Relaxed structures from a DFT study of interstitial N in In4AsP3 (P-43m)

They can include metastable forms and reference structures, such as a clean host or a free molecule. Learned potentials proposed many of the starting structures, and made any amorphous part.

A periodic cell (As12In48NP36, atomic moments summing to 0.5 μB), relaxed in r2SCAN+rVV10:
97
Lattice="5.9341 11.8683 5.9341 5.9341 5.9341 -11.8683 -5.9341 11.8683 -5.9341" pbc="T T T"
As 0.115 17.834 -17.685
In 1.536 19.571 -16.263
In 4.424 13.344 -13.376
In 1.395 16.088 -13.269
P -2.966 14.824 -11.856
As 0.009 17.796 -11.884
P 2.959 14.731 -11.805
P 2.913 20.868 -11.806
In 4.384 10.386 -10.369
In -1.483 16.277 -10.368
In 4.403 16.319 -10.42
In 1.502 19.305 -10.364
In 1.489 13.312 -10.309
In 4.426 22.266 -10.32
P 0.012 8.893 -8.898
P 5.868 8.982 -8.862
P 2.96 11.848 -8.859
P 0.005 14.819 -8.893
P 5.927 14.875 -8.938
P 2.962 17.799 -8.912
P 5.927 20.754 -8.912
P 2.924 23.731 -8.887
P 5.869 26.605 -8.902
In 4.422 7.433 -7.451
In 4.418 13.418 -7.475
In 7.446 16.303 -7.457
In 1.5 10.349 -7.417
In 7.406 10.424 -7.426
In -1.518 13.368 -7.442
In 1.491 16.313 -7.447
In 4.419 19.305 -7.447
In 10.409 19.271 -7.392
In 1.478 22.214 -7.441
In 7.441 22.197 -7.448
In 4.381 25.187 -7.414
P 2.949 14.84 -5.952
P -2.93 14.919 -5.998
As 0.004 17.867 -5.958
P 2.973 8.886 -5.93
As -0.018 11.862 -5.92
As 5.908 11.932 -5.933
P 8.915 14.858 -5.935
As 5.938 17.801 -5.944
P 8.909 20.748 -5.936
P 2.965 20.771 -5.942
As 5.936 23.702 -5.929
In -1.39 10.149 -4.527
In 4.429 16.283 -4.455
In -1.49 16.359 -4.463
In 1.563 7.375 -4.445
In 4.421 10.378 -4.445
In 1.509 13.372 -4.434
In 7.447 13.402 -4.428
In 10.389 16.303 -4.413
In 1.508 19.338 -4.418
In 7.444 19.301 -4.428
In 4.426 22.211 -4.423
P 3.011 5.91 -2.976
P 0.072 8.79 -2.968
P 5.917 8.904 -2.989
P 2.959 11.865 -2.972
N -2.965 12.926 -2.989
P 5.927 14.837 -2.969
P 0.071 14.94 -3.023
P 2.986 17.802 -3.008
P 8.9 17.79 -2.965
P 2.97 23.724 -2.965
P 0.001 20.794 -2.948
P -2.842 11.312 -2.842
In -1.545 13.69 -1.556
In 1.499 4.452 -1.549
In 4.398 7.48 -1.52
In 1.456 10.382 -1.529
In 4.423 13.371 -1.514
In 1.554 16.337 -1.506
In 7.444 16.277 -1.507
In -1.51 19.32 -1.511
In 4.457 19.258 -1.547
In 1.524 22.239 -1.474
As -0.124 11.934 -0.127
P 2.969 20.675 -0.056
As 0.003 5.92 0.004
P 2.937 8.937 -0.007
As 5.925 11.865 0.004
P 2.957 14.819 -0.006
As -0.01 17.794 -0.009
As 5.94 17.768 0.005
In 1.499 7.456 1.497
In 4.414 10.368 1.513
In 1.457 13.341 1.456
In 7.439 13.365 1.513
In 4.421 16.262 1.509
In 1.505 19.277 1.506
P 2.961 5.949 2.961
P 2.967 11.89 2.967
P 5.931 14.813 2.977
P 2.966 17.774 2.967

A periodic cell (As12In48NP36, charge +2, atomic moments summing to 0.6 μB), relaxed in r2SCAN+rVV10:
97
Lattice="5.9341 11.8683 5.9341 5.9341 5.9341 -11.8683 -5.9341 11.8683 -5.9341" pbc="T T T"
P 2.968 11.87 -14.826
In 1.502 16.266 -13.391
In 1.81 22.289 -13.344
As -0.018 11.883 -11.86
P 2.977 14.849 -11.864
As 0.035 17.786 -11.852
As 5.944 6.025 -11.755
P 3.049 20.718 -11.833
In 4.147 10.638 -10.585
In 1.451 13.447 -10.384
In -1.527 16.295 -10.351
In 4.448 16.313 -10.371
In 1.513 19.328 -10.337
In 4.462 22.246 -10.339
P 5.306 8.905 -8.896
N 6.869 8.909 -8.909
P -2.973 11.885 -8.879
P 2.878 11.946 -8.864
P -0.001 14.884 -8.886
P 5.949 14.858 -8.899
P 2.983 17.807 -8.916
P 5.94 20.75 -8.903
P 0.011 20.771 -8.892
P 2.956 23.73 -8.917
P 5.927 26.687 -8.896
In -1.474 13.374 -7.464
In 4.459 13.391 -7.453
In 7.391 22.257 -7.469
In 1.45 10.36 -7.445
In 1.55 16.31 -7.435
In 7.462 16.311 -7.436
In 4.422 19.313 -7.437
In 1.513 22.238 -7.432
In 4.401 25.237 -7.446
In 4.136 7.163 -7.218
As 5.959 11.773 -6.042
P -2.89 14.896 -5.97
P 8.836 20.749 -5.957
P -2.973 8.913 -5.918
P 2.907 8.925 -5.901
As -0.004 11.88 -5.918
P 2.991 14.825 -5.94
P 8.909 14.837 -5.936
As 0.066 17.837 -5.933
As 5.924 17.794 -5.947
P 2.976 20.781 -5.935
In -4.134 13.321 -4.465
In 7.435 13.328 -4.484
In 1.469 7.406 -4.393
In -1.475 10.329 -4.43
In 4.464 10.343 -4.436
In 1.536 13.371 -4.432
In -1.413 16.316 -4.444
In 4.428 16.295 -4.427
In 10.365 16.278 -4.412
In 1.535 19.349 -4.395
In 7.37 19.316 -4.42
In 4.403 22.248 -4.421
P -0.001 2.972 -2.972
P 2.991 11.847 -2.996
P 0.037 14.832 -2.969
P 5.912 14.771 -3.015
P 8.793 17.727 -2.999
P 2.973 17.799 -2.965
P -2.867 17.866 -3.026
P 5.897 20.777 -2.96
P 2.977 5.945 -2.949
P 0.017 8.901 -2.946
P -2.882 11.821 -2.9
P 0.036 20.823 -2.935
In 1.504 4.416 -1.529
In 4.453 7.438 -1.491
In -1.516 7.457 -1.516
In 1.554 10.351 -1.51
In 4.423 13.349 -1.509
In -1.411 13.358 -1.485
In 7.359 16.209 -1.5
In 1.529 16.294 -1.499
In 4.402 19.309 -1.496
In -1.453 19.355 -1.492
In 1.501 22.291 -1.442
As 0.041 5.965 -0.009
P 3.002 8.904 0.009
As 0.07 11.85 0.018
As 5.941 11.874 0.003
P 2.984 14.827 -0.004
P 8.895 14.835 0.002
As 0.015 17.801 -0.003
As 5.919 17.795 -0.006
In 1.524 7.488 1.519
In 4.449 10.375 1.521
In 1.55 13.378 1.525
In 7.443 13.373 1.512
In 4.415 16.297 1.508
In 1.511 19.308 1.51
P 3.003 11.878 2.995
In 4.456 13.395 4.442

A periodic cell (As6In24NP18, charge +1, atomic moments summing to 1.2 μB), relaxed in r2SCAN+rVV10:
49
Lattice="-5.9341 -5.9341 5.9341 -5.9341 5.9341 5.9341 -5.9341 0 -11.8683" pbc="T T T"
In -7.427 -1.496 -10.345
P -8.898 -0.007 -8.902
In -7.46 1.523 -7.466
In -10.342 -1.504 -7.432
As -5.965 -0.028 -5.994
P -8.894 -2.955 -5.911
As -11.834 0.008 -5.925
P -8.881 2.978 -5.93
In -10.3 -4.409 -4.361
In -7.436 -1.501 -4.429
In -10.348 1.535 -4.434
In -13.322 -1.416 -4.337
P -3.267 -0.312 -3.344
P -8.908 -0.009 -2.998
P -11.868 2.96 -2.965
P -11.844 -2.96 -2.94
P -14.808 0.048 -2.898
N -2.772 0.288 -1.946
In -7.439 1.45 -1.55
In -7.452 -4.458 -1.498
In -16.27 -1.488 -1.499
In -10.347 -1.484 -1.503
In -10.349 4.4 -1.52
In -4.529 -1.628 -1.384
In -13.343 1.538 -1.447
P -8.852 -2.932 -0.009
As -11.844 0 0.025
As -5.932 0.026 0.025
P -8.91 2.892 -0.046
As -17.706 -0.017 0.097
In -10.501 -4.293 1.334
In -7.303 4.264 1.347
In -13.352 -1.509 1.51
In -7.422 -1.489 1.541
In -10.342 1.489 1.536
In -4.403 1.511 1.527
P -11.854 -2.959 3.004
P -5.929 -2.965 2.992
P -14.81 -0.032 2.991
P -8.881 0.004 2.991
P -11.899 2.929 2.956
P -5.918 2.959 3.01
In -10.318 -1.506 4.445
In -7.427 1.492 4.456
In -7.266 -4.233 4.748
As -11.825 0.031 5.935
P -8.876 2.95 5.969
P -8.901 -2.85 6.075
In -10.336 1.502 7.493

A periodic cell (As6In24NP18, atomic moments summing to 0.5 μB), relaxed in r2SCAN+rVV10:
49
Lattice="-5.9341 -5.9341 5.9341 -5.9341 5.9341 5.9341 -5.9341 0 -11.8683" pbc="T T T"
P -8.885 -0.18 -8.759
In -7.444 1.436 -7.396
In -10.294 4.332 -7.424
In -10.44 -1.608 -7.319
As -5.928 -0.05 -5.887
As -11.814 0.071 -5.881
P -8.84 2.928 -5.883
As -11.799 5.763 -5.855
P -8.926 -2.984 -5.815
In -10.389 -4.474 -4.381
In -7.448 -1.519 -4.357
In -4.415 1.444 -4.383
In -10.299 1.514 -4.357
In -13.359 4.331 -4.346
In -13.303 -1.299 -4.242
P -2.983 -0.169 -3.006
P -11.91 -3.005 -2.936
P -8.898 -0.035 -2.895
P -11.843 2.903 -2.881
P -5.91 2.918 -2.916
P -14.858 0.083 -2.823
In -7.487 -4.433 -1.475
In -10.393 -1.552 -1.471
In -4.44 -1.607 -1.486
In -10.348 4.408 -1.477
In -7.413 1.447 -1.448
In -13.376 1.535 -1.37
P -8.943 -3.003 0.047
As -5.978 -0.157 0.031
P -8.864 2.951 -0.017
As -11.86 -0.028 0.052
N -2.888 1.868 0.12
In -4.361 1.187 1.536
In -10.347 1.538 1.478
In -7.361 4.338 1.486
In -7.493 -1.591 1.596
In -13.348 -1.537 1.566
P -8.879 0.08 2.929
P -5.795 2.88 2.9
P -14.84 -0.031 3
P -11.889 2.906 2.981
P -6.059 -3.069 3.125
In -10.434 -1.349 4.325
In -7.386 1.524 4.426
In -7.481 -4.775 4.507
P -8.814 -2.441 5.915
As -11.893 0.047 5.969
P -8.893 2.918 5.979
In -10.399 1.524 7.53

A periodic cell (As6In24NP18, atomic moments summing to 0.5 μB), relaxed in r2SCAN+rVV10:
49
Lattice="-5.9341 -5.9341 5.9341 -5.9341 5.9341 5.9341 -5.9341 0 -11.8683" pbc="T T T"
In -7.442 1.486 -7.488
In -10.391 4.446 -7.374
P -8.879 -2.835 -5.981
P -8.922 2.881 -5.98
As -5.883 0.059 -5.95
As -11.757 -5.849 -5.773
In -10.344 -4.071 -4.351
In -7.41 -1.415 -4.444
In -10.381 1.492 -4.411
In -13.343 4.433 -4.402
P -5.871 -2.821 -2.972
N -8.919 -4.849 -2.921
P -11.97 -2.811 -2.905
P -8.918 0.003 -2.944
P -2.877 0.024 -2.912
P -11.964 2.856 -2.942
P -5.887 2.876 -2.948
In -7.474 -4.122 -1.525
In -4.38 -1.423 -1.463
In -13.508 1.461 -1.499
In -7.453 1.493 -1.481
In -10.416 -1.417 -1.436
In -10.503 4.23 -1.394
P -8.939 -2.842 0.084
As -5.933 0.027 0.052
As -11.948 0.056 0.066
P -8.908 2.907 0.071
In -13.282 -1.706 1.425
In -10.267 -4.45 1.541
In -4.432 1.564 1.532
In -7.444 4.447 1.498
In -7.45 -1.44 1.585
In -10.389 1.507 1.586
P -14.991 -0.527 2.848
P -2.965 0.017 2.926
P -5.95 -2.945 2.987
P -8.931 0.025 3.036
P -5.948 3.01 2.993
In -10.409 -1.5 4.435
In -4.444 -1.441 4.385
In -7.464 1.554 4.445
In -7.375 -4.409 4.522
As -11.999 0.059 5.825
P -8.922 -2.931 5.944
As -5.961 0.02 5.928
P -8.903 3.002 5.961
In -7.522 -1.422 7.441
In -10.457 1.535 7.383
P -9.038 0.017 8.884

A periodic cell (As6In24NP18, charge +2, net moment 1 μB), relaxed in HSE06:
49
Lattice="-5.9341 -5.9341 5.9341 -5.9341 5.9341 5.9341 -5.9341 0 -11.8683" pbc="T T T"
In -7.757 1.199 -7.164
P -8.825 -2.929 -5.97
As -5.857 -0.008 -5.94
P -8.973 3.001 -5.903
As -11.887 -5.847 -5.832
In -10.084 -4.503 -4.482
In -7.354 -1.519 -4.426
In -10.407 1.515 -4.379
P -12.524 -2.971 -2.965
N -10.975 -2.969 -2.982
P -8.816 0.046 -3.039
P -2.968 -0.001 -2.953
P -5.917 2.949 -2.987
P -11.881 2.991 -2.962
In -4.424 -1.512 -1.514
In -10.068 -1.447 -1.472
In -13.337 1.497 -1.531
In -7.409 1.533 -1.497
In -10.326 4.401 -1.535
As -11.835 -0.082 -0.098
P -8.819 -3.015 0.019
As -5.935 -0.006 -0.007
P -8.897 2.96 -0.01
In -10.326 -4.413 1.523
In -13.313 -1.548 1.476
In -7.438 -1.476 1.523
In -1.525 -1.508 1.521
In -10.357 1.47 1.455
In -4.512 1.528 1.538
In -7.467 4.44 1.503
P -11.829 2.934 2.947
P -5.999 -2.972 2.982
P -14.734 -0.057 2.988
P -3.077 -0.06 2.951
P -8.913 0.004 2.962
P -5.979 3.003 2.991
In -7.467 -4.428 4.444
In -4.497 -1.583 4.441
In -10.395 -1.491 4.385
In -13.296 1.486 4.429
In -7.481 1.532 4.415
In -4.524 4.464 4.47
P -8.985 -2.995 5.918
As -5.929 0.027 5.915
P -8.91 2.98 5.948
As -11.848 -0.02 5.957
In -7.786 -1.2 7.191
In -10.421 1.571 7.436
P -9.01 0.073 8.961

A periodic cell (As6In24NP18, charge +1, net moment 2 μB), relaxed in HSE06:
49
Lattice="-5.9341 -5.9341 5.9341 -5.9341 5.9341 5.9341 -5.9341 0 -11.8683" pbc="T T T"
In -7.421 -1.464 -10.362
In -7.436 1.513 -7.531
P -8.86 -2.821 -5.992
As -5.884 0.107 -5.962
P -8.919 2.921 -6.009
As -11.761 -5.85 -5.817
In -7.41 -1.385 -4.46
In -10.354 -4.098 -4.424
In -10.363 1.514 -4.436
P -5.872 -2.809 -3.008
P -8.901 0.041 -2.968
P -11.938 2.905 -2.98
P -5.861 2.907 -2.956
P -11.921 -2.813 -2.934
P -2.871 0.039 -2.919
In -7.438 -4.106 -1.528
In -16.308 -1.45 -1.492
In -10.39 -1.388 -1.476
In -4.382 -1.413 -1.479
In -13.497 1.498 -1.537
In -7.437 1.516 -1.504
In -10.576 4.177 -1.295
P -8.935 -2.833 0.045
As -11.92 0.103 0.023
As -5.925 0.051 0.024
P -8.879 2.921 0.07
In -13.167 -1.753 1.304
In -10.237 -4.434 1.535
In -7.427 -1.434 1.549
In -4.427 1.585 1.507
In -7.425 4.486 1.488
In -10.364 1.511 1.59
P -2.969 0.038 2.914
N -14.811 1.002 2.94
P -5.932 -2.929 2.965
P -14.857 -0.606 2.956
P -8.897 0.035 3.012
P -5.933 3.036 2.965
In -10.373 -1.465 4.427
In -4.44 -1.425 4.376
In -7.444 1.586 4.42
In -7.368 -4.377 4.496
As -11.97 0.08 5.811
P -8.906 -2.915 5.929
As -5.946 0.054 5.905
P -8.893 3.022 5.937
In -7.481 -1.417 7.41
In -10.431 1.556 7.369
P -8.993 0.035 8.849

A periodic cell (As6In24NP18, net moment 1 μB), relaxed in HSE06:
49
Lattice="-5.9341 -5.9341 5.9341 -5.9341 5.9341 5.9341 -5.9341 0 -11.8683" pbc="T T T"
In -7.41 1.505 -7.518
P -8.864 -2.841 -6.018
As -5.862 0.053 -5.992
P -8.896 2.907 -6.011
As -11.737 -5.864 -5.828
In -7.392 -1.418 -4.492
In -10.352 1.496 -4.456
In -10.315 -4.131 -4.402
In -13.324 4.442 -4.442
N -8.882 -4.865 -3.009
P -11.928 -2.827 -2.965
P -5.837 -2.818 -3.028
P -8.887 0.011 -2.99
P -2.842 0.02 -2.954
P -11.917 2.882 -2.989
P -5.846 2.864 -2.987
In -7.464 -4.086 -1.586
In -16.294 -1.481 -1.498
In -10.388 -1.419 -1.495
In -4.349 -1.427 -1.507
In -13.463 1.486 -1.538
In -7.418 1.488 -1.517
In -10.46 4.227 -1.417
P -8.922 -2.839 0.045
As -5.901 0.019 0.009
As -11.911 0.053 0.01
P -8.876 2.888 0.045
In -13.233 -1.707 1.386
In -7.41 4.451 1.443
In -10.24 -4.465 1.499
In -7.424 -1.442 1.545
In -10.359 1.488 1.549
In -4.403 1.557 1.487
P -5.918 -2.941 2.948
P -2.936 0.026 2.897
P -5.917 3.011 2.942
P -8.9 0.019 3.006
P -14.688 -0.543 3.079
In -10.392 -1.496 4.404
In -4.417 -1.437 4.352
In -7.434 1.565 4.405
In -7.349 -4.401 4.48
As -11.98 0.082 5.773
P -8.896 -2.93 5.905
As -5.938 0.028 5.887
P -8.88 3.002 5.927
In -10.43 1.526 7.346
In -7.488 -1.425 7.401
P -8.989 0.03 8.847

A periodic cell (As6In24NP18, charge -1), relaxed in HSE06:
49
Lattice="-5.9341 -5.9341 5.9341 -5.9341 5.9341 5.9341 -5.9341 0 -11.8683" pbc="T T T"
In -7.384 1.494 -7.525
P -8.924 2.871 -6.057
P -8.864 -2.843 -6.018
As -5.827 0.011 -6.037
As -11.726 -5.862 -5.83
In -7.38 -1.409 -4.51
In -10.363 1.479 -4.471
In -13.318 4.435 -4.456
In -10.255 -4.183 -4.364
N -8.84 -4.83 -2.984
P -11.923 -2.839 -2.991
P -5.813 -2.792 -3.036
P -8.892 0.003 -2.992
P -2.83 0.031 -2.965
P -11.936 2.856 -3.01
P -5.877 2.856 -3.015
In -7.467 -4.017 -1.584
In -10.385 4.24 -1.566
In -10.415 -1.418 -1.491
In -4.33 -1.413 -1.514
In -13.435 1.479 -1.506
In -7.426 1.496 -1.515
As -5.909 0.01 0.008
P -8.912 2.878 0.033
P -8.934 -2.813 0.069
As -11.956 -0.006 0.053
In -13.408 -1.708 1.449
In -7.43 4.461 1.388
In -10.261 -4.472 1.485
In -10.386 1.471 1.534
In -4.409 1.555 1.479
In -7.433 -1.433 1.568
P -2.929 0.027 2.881
P -5.943 3.011 2.914
P -5.906 -2.935 2.955
P -8.924 0.021 3.018
P -14.424 -0.487 3.343
In -10.458 -1.49 4.391
In -4.401 -1.435 4.35
In -7.447 1.568 4.4
In -7.344 -4.388 4.486
As -11.969 0.138 5.789
P -8.92 -2.92 5.891
As -5.952 0.015 5.873
P -8.884 3.003 5.932
In -7.502 -1.433 7.401
In -10.409 1.507 7.372
P -8.973 0.031 8.874
In -10.382 -1.495 10.348

A periodic cell (As6In24NP18, charge -3), relaxed in HSE06:
49
Lattice="-5.9341 -5.9341 5.9341 -5.9341 5.9341 5.9341 -5.9341 0 -11.8683" pbc="T T T"
In -7.385 -1.443 -10.365
In -7.466 1.439 -7.403
P -8.877 -2.992 -6.13
P -8.924 2.977 -5.988
As -11.844 -0.029 -5.918
As -11.757 -5.82 -5.831
As -6.038 -0.11 -5.825
In -4.461 1.432 -4.389
In -10.363 1.588 -4.435
In -10.136 -4.21 -4.209
In -7.634 -1.721 -4.214
P -12.076 -2.991 -2.977
N -8.899 -2.953 -2.97
P -8.899 0.192 -2.97
P -11.89 2.975 -2.967
P -2.923 -0.001 -2.923
In -7.665 -4.21 -1.734
In -10.165 -1.725 -1.727
In -4.34 -1.534 -1.483
In -13.337 1.431 -1.548
In -7.435 1.588 -1.505
In -10.396 4.406 -1.45
As -11.759 -0.111 -0.113
As -5.955 -0.03 -0.024
P -8.879 2.978 0.044
P -8.921 -2.993 0.19
In -13.337 -1.532 1.442
In -10.333 1.44 1.464
In -4.456 1.515 1.468
In -7.404 4.484 1.484
In -7.452 -1.523 1.564
P -3 0.014 2.923
P -11.843 -2.958 2.962
P -5.932 -2.983 2.964
P -14.833 -0.206 2.962
P -8.868 0.012 3.006
P -11.659 2.945 2.97
P -5.933 2.986 2.964
In -4.413 -1.524 4.363
In -10.416 -1.444 4.428
In -7.394 -4.447 4.468
In -7.409 1.512 4.458
As -11.979 0.114 5.824
P -8.95 -2.966 5.868
P -8.847 2.967 5.994
In -7.524 -1.53 7.413
In -10.407 1.488 7.392
P -8.944 0.003 8.851
In -10.396 -1.448 10.376

A periodic cell (As6In24NP18, charge +3), relaxed in HSE06:
49
Lattice="-5.9341 -5.9341 5.9341 -5.9341 5.9341 5.9341 -5.9341 0 -11.8683" pbc="T T T"
In -10.293 -1.581 -7.438
In -7.453 1.338 -7.423
P -8.879 2.901 -5.989
P -8.894 -3.035 -5.891
As -11.804 -0.066 -5.922
As -5.871 -0.044 -5.941
In -10.316 -4.602 -4.453
In -7.385 -1.579 -4.444
In -4.416 1.45 -4.383
In -10.355 1.509 -4.406
N -11.845 -3.398 -2.984
P -11.853 -1.867 -2.999
P -2.953 -0.065 -2.967
P -8.865 -0.048 -3.01
P -5.974 2.908 -3.025
P -11.853 2.957 -2.971
P -14.849 -0.044 -2.925
In -4.39 -1.564 -1.501
In -13.344 1.505 -1.533
In -7.392 1.482 -1.489
In -10.326 4.355 -1.496
In -9.846 -1.205 -1.016
As -5.925 -0.078 -0.012
As -11.906 -0.044 0.008
P -8.888 2.894 -0.007
P -8.76 -3.094 0.117
In -13.416 -1.582 1.499
In -10.327 1.48 1.533
In -4.483 1.451 1.517
In -7.452 4.365 1.504
In -7.347 -1.548 1.592
P -2.963 -0.046 2.922
P -5.877 -3.018 3.018
P -14.81 -0.05 3.01
P -8.894 -0.068 2.969
P -11.835 2.93 2.966
P -5.944 2.918 2.973
In -10.45 -1.549 4.335
In -7.427 -4.479 4.38
In -13.299 1.457 4.414
In -7.451 1.465 4.412
In -4.462 4.354 4.439
P -9.032 -3.097 5.807
As -11.859 -0.074 5.946
P -8.89 2.892 5.939
As -5.975 5.888 5.933
In -7.962 -1.204 6.94
In -10.391 1.486 7.423
In -7.452 4.356 7.426

A periodic cell (As6In24NP18, charge -2, net moment 1 μB), relaxed in HSE06:
49
Lattice="-5.9341 -5.9341 5.9341 -5.9341 5.9341 5.9341 -5.9341 0 -11.8683" pbc="T T T"
In -7.398 -1.45 -10.386
In -7.407 1.453 -7.43
P -8.869 -2.995 -6.145
As -11.823 -0.008 -5.952
P -8.886 2.974 -6.012
As -11.759 -5.847 -5.861
As -6.015 -0.092 -5.84
In -10.351 1.6 -4.463
In -4.464 1.426 -4.355
In -10.11 -4.296 -4.288
In -7.662 -1.653 -4.288
P -11.938 -2.982 -2.987
N -8.896 -2.959 -2.968
P -8.901 0.204 -2.972
P -11.888 2.975 -2.993
P -2.949 -0.026 -2.896
In -7.69 -4.296 -1.651
In -10.136 -1.655 -1.655
In -13.331 1.428 -1.58
In -4.423 -1.529 -1.469
In -7.45 1.599 -1.482
In -10.41 4.384 -1.455
As -11.784 -0.098 -0.099
As -5.977 -0.008 0.007
P -8.915 2.973 0.067
P -8.931 -2.996 0.207
In -13.324 -1.556 1.449
In -10.392 1.451 1.487
In -4.444 1.527 1.479
In -7.431 4.471 1.506
In -7.461 -1.511 1.585
P -2.969 0.03 2.919
P -11.842 -2.96 2.989
P -5.933 -2.983 2.964
P -14.833 -0.225 2.963
P -8.896 0.032 3.009
P -11.797 2.95 2.978
P -5.934 2.989 2.963
In -4.403 -1.513 4.342
In -10.402 -1.447 4.447
In -7.422 1.528 4.448
In -7.404 -4.446 4.467
P -8.924 -2.955 5.893
As -11.977 0.09 5.857
P -8.877 2.979 5.969
In -7.444 -1.525 7.396
In -10.397 1.488 7.398
P -8.915 -0.023 8.827
In -10.37 -1.462 10.355

A periodic cell (As6In24NP18, charge +1), relaxed in HSE06:
49
Lattice="-5.9341 -5.9341 5.9341 -5.9341 5.9341 5.9341 -5.9341 0 -11.8683" pbc="T T T"
In -7.681 1.228 -7.379
As -5.859 0.007 -5.997
P -8.925 2.978 -5.978
P -8.847 -2.952 -5.938
As -11.897 -5.829 -5.776
In -7.357 -1.485 -4.473
In -10.085 -4.5 -4.376
In -10.378 1.541 -4.44
P -8.776 0.105 -3.073
P -12.481 -2.97 -2.969
N -10.899 -2.967 -2.991
P -2.98 0.003 -2.952
P -11.875 2.978 -2.978
In -10.062 -1.451 -1.603
In -4.446 -1.518 -1.529
In -13.35 1.507 -1.519
In -7.383 1.555 -1.509
In -10.314 4.387 -1.544
As -11.806 -0.098 -0.149
P -8.828 -2.987 -0.024
As -5.942 -0.003 -0.007
P -8.885 2.956 -0.001
In -13.272 -1.587 1.421
In -10.372 1.46 1.439
In -10.316 -4.415 1.481
In -7.465 -1.467 1.516
In -1.557 -1.513 1.533
In -7.459 4.433 1.527
In -4.508 1.517 1.558
P -11.804 -2.976 2.943
P -11.851 2.94 2.917
P -6.065 -2.973 3.002
P -14.682 -0.124 2.968
P -3.163 -0.146 2.969
P -8.93 0.012 2.967
P -5.976 2.997 3.027
In -10.364 -1.497 4.433
In -13.311 1.477 4.41
In -7.483 1.509 4.442
In -7.503 -4.432 4.496
In -4.556 -1.621 4.499
In -4.53 4.494 4.511
P -8.936 2.978 5.941
P -8.962 -2.963 5.999
As -11.864 -0.013 5.959
As -5.97 0.01 5.967
In -7.723 -1.226 7.417
In -10.468 1.604 7.445
P -9.085 0.149 8.992

A periodic cell (As6In24NP18, charge +2, net moment 1 μB), relaxed in DD-RSH-CAM:
49
Lattice="-5.9341 -5.9341 5.9341 -5.9341 5.9341 5.9341 -5.9341 0 -11.8683" pbc="T T T"
In -7.749 1.209 -7.165
P -8.822 -2.924 -5.972
As -5.849 -0.005 -5.942
P -8.977 3.007 -5.903
As -11.889 -5.836 -5.823
In -10.089 -4.487 -4.477
In -7.348 -1.516 -4.428
In -10.406 1.519 -4.379
P -12.524 -2.971 -2.966
N -10.98 -2.969 -2.982
P -8.818 0.043 -3.043
P -2.969 -0.001 -2.952
P -5.921 2.948 -2.986
P -11.884 2.993 -2.961
In -10.074 -1.46 -1.48
In -4.423 -1.517 -1.516
In -13.337 1.496 -1.53
In -7.412 1.529 -1.497
In -10.324 4.4 -1.538
As -11.836 -0.091 -0.106
P -8.818 -3.016 0.019
As -5.931 -0.007 -0.008
P -8.9 2.958 -0.01
In -10.324 -4.41 1.526
In -13.316 -1.547 1.476
In -7.438 -1.475 1.522
In -1.526 -1.505 1.522
In -10.36 1.463 1.45
In -4.515 1.533 1.542
In -7.471 4.439 1.502
P -3.076 -0.054 2.948
P -11.827 2.93 2.944
P -5.998 -2.974 2.98
P -14.735 -0.053 2.987
P -8.916 0.001 2.961
P -5.985 3.006 2.995
In -7.469 -4.428 4.443
In -4.494 -1.582 4.437
In -10.393 -1.496 4.387
In -13.294 1.486 4.429
In -7.482 1.528 4.416
In -4.531 4.468 4.475
P -8.984 -3 5.92
As -5.924 0.028 5.913
P -8.907 2.979 5.949
As -11.847 -0.023 5.958
In -7.776 -1.207 7.194
In -10.417 1.568 7.437
P -9.01 0.067 8.967

A periodic cell (As6In24NP18, charge +1, net moment 2 μB), relaxed in DD-RSH-CAM:
49
Lattice="-5.9341 -5.9341 5.9341 -5.9341 5.9341 5.9341 -5.9341 0 -11.8683" pbc="T T T"
In -7.421 -1.464 -10.362
In -7.436 1.513 -7.531
P -8.86 -2.821 -5.992
As -5.884 0.107 -5.962
P -8.919 2.921 -6.009
As -11.761 -5.85 -5.817
In -7.41 -1.385 -4.46
In -10.354 -4.098 -4.424
In -10.363 1.514 -4.436
P -5.872 -2.809 -3.008
P -8.901 0.041 -2.968
P -11.938 2.905 -2.98
P -5.861 2.907 -2.956
P -11.921 -2.813 -2.934
P -2.871 0.039 -2.919
In -7.438 -4.106 -1.528
In -16.308 -1.45 -1.492
In -10.39 -1.388 -1.476
In -4.382 -1.413 -1.479
In -13.497 1.498 -1.537
In -7.437 1.516 -1.504
In -10.576 4.177 -1.295
P -8.935 -2.833 0.045
As -11.92 0.103 0.023
As -5.925 0.051 0.024
P -8.879 2.921 0.07
In -13.167 -1.753 1.304
In -10.237 -4.434 1.535
In -7.427 -1.434 1.549
In -4.427 1.585 1.507
In -7.425 4.486 1.488
In -10.364 1.511 1.59
P -2.969 0.038 2.914
N -14.811 1.002 2.94
P -5.932 -2.929 2.965
P -14.857 -0.606 2.956
P -8.897 0.035 3.012
P -5.933 3.036 2.965
In -10.373 -1.465 4.427
In -4.44 -1.425 4.376
In -7.444 1.586 4.42
In -7.368 -4.377 4.496
As -11.97 0.08 5.811
P -8.906 -2.915 5.929
As -5.946 0.054 5.905
P -8.893 3.022 5.937
In -7.481 -1.417 7.41
In -10.431 1.556 7.369
P -8.993 0.035 8.849
